Relaxed structures: P63/mmc ZrNi3(0001) on Pmmn RuB2(100)

3 cells of ZrNi3(0001) on 4 of RuB2(100), with [01-10] along [010]; the film is strained by +2.6% and +2.2% in the plane and −2.1% along its normal. The learned potential PET-MAD placed the film on the substrate, for up to three pairs of terminations. DFT then relaxed up to 6 Å on each side of the interface, with the rest of the substrate held and the rest of the film rigid, and the same atoms of each slab alone.

The interface (64 B, 54 Ni, 32 Ru and 18 Zr atoms), relaxed in r2SCAN+rVV10:
168
Lattice="0 9.2898 0 -8.0754 -4.6449 0 0 0 35.84" pbc="T T F"
B -6.589 -0.839 6.88
B -2.551 -0.839 6.88
Ru -4.619 0.003 6.943
Ru -0.581 0.003 6.943
B -2.553 0.85 6.877
B -6.591 0.85 6.877
B -6.589 3.806 6.88
B -2.551 3.806 6.88
Ru -4.619 4.648 6.943
Ru -0.581 4.648 6.943
B -6.591 5.495 6.877
B -2.553 5.495 6.877
Ru -7.42 -2.319 8.132
Ru -7.42 2.326 8.132
Ru -3.382 2.326 8.132
Ru -3.382 6.971 8.132
B -5.455 -1.421 8.167
B -5.457 1.426 8.17
B -1.419 1.426 8.17
B -5.455 3.224 8.167
B -1.418 3.224 8.167
B -5.457 6.071 8.17
B -1.419 6.071 8.17
B -1.418 7.868 8.167
B -6.582 -3.736 9.623
B -6.581 -0.907 9.624
B -2.543 -0.907 9.624
B -6.582 0.909 9.623
B -2.544 0.909 9.623
B -6.581 3.738 9.624
B -2.543 3.738 9.624
B -2.544 5.554 9.623
Ru -4.627 0.003 9.688
Ru -0.589 0.003 9.688
Ru -4.627 4.648 9.688
Ru -0.589 4.648 9.688
Ru -7.458 -2.321 11.051
B -5.495 -1.407 11.062
B -5.497 1.41 11.064
B -1.46 1.41 11.064
Ru -7.458 2.324 11.051
Ru -3.42 2.324 11.051
B -5.495 3.237 11.062
B -1.458 3.237 11.062
B -5.497 6.055 11.064
B -1.46 6.054 11.064
Ru -3.42 6.969 11.051
B -1.458 7.882 11.062
B -6.614 -3.723 12.501
B -6.614 -0.917 12.5
B -2.576 -0.917 12.502
Ru -4.652 -0.001 12.545
B -6.614 0.913 12.496
B -2.577 0.917 12.5
B -6.614 3.729 12.495
B -2.579 3.73 12.491
Ru -4.655 4.646 12.532
Ru -0.619 4.646 12.512
B -2.579 5.565 12.495
Ru -0.614 0.001 12.552
Ru -3.456 2.32 13.846
Ru -7.501 -2.32 13.876
Ru -7.492 2.316 13.852
B -5.539 3.229 13.944
B -1.507 3.23 13.943
B -1.502 6.057 13.949
Ru -3.455 6.969 13.855
B -5.535 -1.408 13.965
B -5.533 1.402 13.962
B -1.507 1.401 13.964
B -5.539 6.057 13.954
B -1.501 7.883 13.964
B -6.689 -3.734 15.38
B -6.674 -0.913 15.389
B -2.632 -0.927 15.428
B -6.665 0.9 15.379
B -2.637 0.915 15.419
B -6.689 3.738 15.363
B -2.647 3.738 15.368
Ru -0.661 4.635 15.381
B -2.638 5.542 15.366
Ru -4.693 -0.013 15.479
Ru -0.681 0 15.514
Ru -4.743 4.643 15.467
Ru -7.625 -2.316 16.632
Ru -7.635 2.307 16.56
Ru -3.596 2.344 16.589
Ru -3.565 6.91 16.601
B -1.559 1.606 16.735
B -1.562 7.682 16.746
B -5.66 -3.157 16.77
B -5.675 3.15 16.76
B -5.644 -1.335 16.9
B -5.664 1.361 16.926
B -1.65 3.449 16.947
B -1.629 5.86 16.988
Ni -4.989 0.038 18.334
Zr -7.7 -0.013 18.368
Ni -7.691 4.639 18.432
Ni -6.019 -2.334 18.627
Zr -2.354 0.021 18.56
Ni -6.227 2.435 18.638
Ni -1.205 2.36 18.629
Ni -2.277 4.681 18.586
Ni -1.021 7.046 18.646
Zr -4.869 4.651 18.685
Ni -3.611 2.387 18.947
Ni -3.592 7.024 18.964
Zr -7.661 -3.058 20.636
Ni -6.233 -0.777 20.606
Ni -7.668 1.668 20.619
Ni -0.851 8.502 20.649
Ni -3.739 -0.741 20.748
Ni -6.464 3.84 20.668
Ni -0.992 3.846 20.655
Zr -5 1.561 20.828
Ni -2.256 1.653 20.768
Ni -3.464 3.863 20.799
Ni -4.979 6.35 20.786
Zr -2.24 6.206 20.883
Ni -6.248 -2.238 22.789
Ni -4.992 -0.114 22.824
Zr -7.658 0.026 22.783
Zr -2.273 0.018 22.831
Ni -6.448 2.433 22.802
Ni -3.497 2.406 22.837
Ni -1.003 2.394 22.796
Ni -2.258 4.513 22.847
Ni -7.665 4.596 22.773
Zr -4.983 4.666 22.824
Ni -3.767 7.069 22.841
Ni -0.781 7.089 22.81
Zr -7.663 -3.065 24.912
Ni -6.199 -0.81 24.899
Ni -3.743 -0.81 24.898
Zr -4.971 1.58 24.912
Ni -7.662 1.71 24.898
Ni -2.279 1.71 24.898
Ni -6.435 3.834 24.898
Ni -3.507 3.835 24.899
Ni -1.051 3.834 24.898
Zr -2.279 6.225 24.912
Ni -4.971 6.355 24.898
Ni -0.815 8.479 24.899
Ni -6.212 -2.234 26.994
Ni -4.97 -0.087 26.996
Zr -7.661 0.028 26.972
Zr -2.278 0.028 26.972
Ni -6.422 2.411 26.994
Ni -3.52 2.411 26.994
Ni -1.039 2.411 26.994
Ni -7.662 4.558 26.996
Ni -2.278 4.558 26.996
Zr -4.97 4.673 26.972
Ni -3.73 7.056 26.994
Ni -0.828 7.056 26.994
Zr -7.661 -3.063 28.994
Ni -3.638 -0.753 29.019
Ni -6.303 -0.75 29.02
Ni -7.663 1.594 29.018
Zr -4.969 1.582 28.994
Ni -2.28 1.594 29.018
Ni -6.33 3.892 29.019
Ni -3.611 3.895 29.02
Ni -0.946 3.892 29.019
Ni -4.971 6.239 29.018
Zr -2.277 6.227 28.994
Ni -0.92 8.54 29.02

The strained slab of P63/mmc ZrNi3(0001) alone (54 Ni and 18 Zr atoms), relaxed in r2SCAN+rVV10:
72
Lattice="0 9.2898 0 -8.0754 -4.6449 0 0 0 24" pbc="T T F"
Ni -6.396 -2.333 6.846
Zr -7.72 0.004 6.847
Ni -5.026 0.033 6.846
Zr -2.336 0.004 6.847
Ni -3.704 2.312 6.846
Zr -5.028 4.649 6.847
Ni -7.718 4.678 6.846
Ni -2.334 4.678 6.846
Ni -1.012 6.957 6.846
Ni -6.341 2.308 6.851
Ni -0.957 2.308 6.851
Ni -3.649 6.953 6.851
Zr -7.714 -3.092 8.898
Ni -6.27 -0.826 8.855
Ni -3.78 -0.826 8.856
Zr -5.022 1.553 8.898
Ni -7.717 1.667 8.856
Ni -2.333 1.667 8.856
Ni -6.472 3.818 8.856
Ni -3.578 3.819 8.855
Ni -1.089 3.819 8.856
Zr -2.331 6.198 8.897
Ni -5.025 6.311 8.856
Ni -0.886 8.464 8.855
Zr -7.721 0.004 10.939
Zr -2.337 0.004 10.939
Zr -5.029 4.649 10.939
Ni -6.257 -2.254 10.962
Ni -5.026 -0.124 10.962
Ni -6.483 2.389 10.96
Ni -3.566 2.391 10.962
Ni -1.099 2.389 10.96
Ni -7.718 4.521 10.962
Ni -2.334 4.521 10.962
Ni -3.791 7.034 10.96
Ni -0.874 7.036 10.962
Zr -7.716 -3.091 13.049
Ni -6.251 -0.836 13.035
Ni -3.796 -0.837 13.034
Zr -5.024 1.554 13.049
Ni -7.715 1.684 13.034
Ni -2.332 1.684 13.034
Ni -6.488 3.808 13.034
Ni -3.56 3.808 13.035
Ni -1.104 3.808 13.034
Zr -2.332 6.199 13.049
Ni -5.023 6.329 13.034
Ni -0.868 8.453 13.035
Ni -6.264 -2.26 15.13
Ni -5.023 -0.113 15.132
Zr -7.714 0.002 15.108
Zr -2.331 0.002 15.108
Ni -6.475 2.385 15.13
Ni -3.573 2.385 15.13
Ni -1.091 2.385 15.13
Ni -7.715 4.532 15.132
Ni -2.331 4.532 15.132
Zr -5.022 4.647 15.108
Ni -3.783 7.03 15.13
Ni -0.881 7.03 15.13
Zr -7.714 -3.089 17.13
Zr -5.022 1.556 17.13
Zr -2.33 6.201 17.13
Ni -6.356 -0.776 17.156
Ni -3.691 -0.779 17.155
Ni -7.716 1.568 17.154
Ni -2.333 1.568 17.154
Ni -6.383 3.866 17.155
Ni -3.664 3.869 17.156
Ni -0.999 3.866 17.155
Ni -5.024 6.213 17.154
Ni -0.973 8.514 17.156
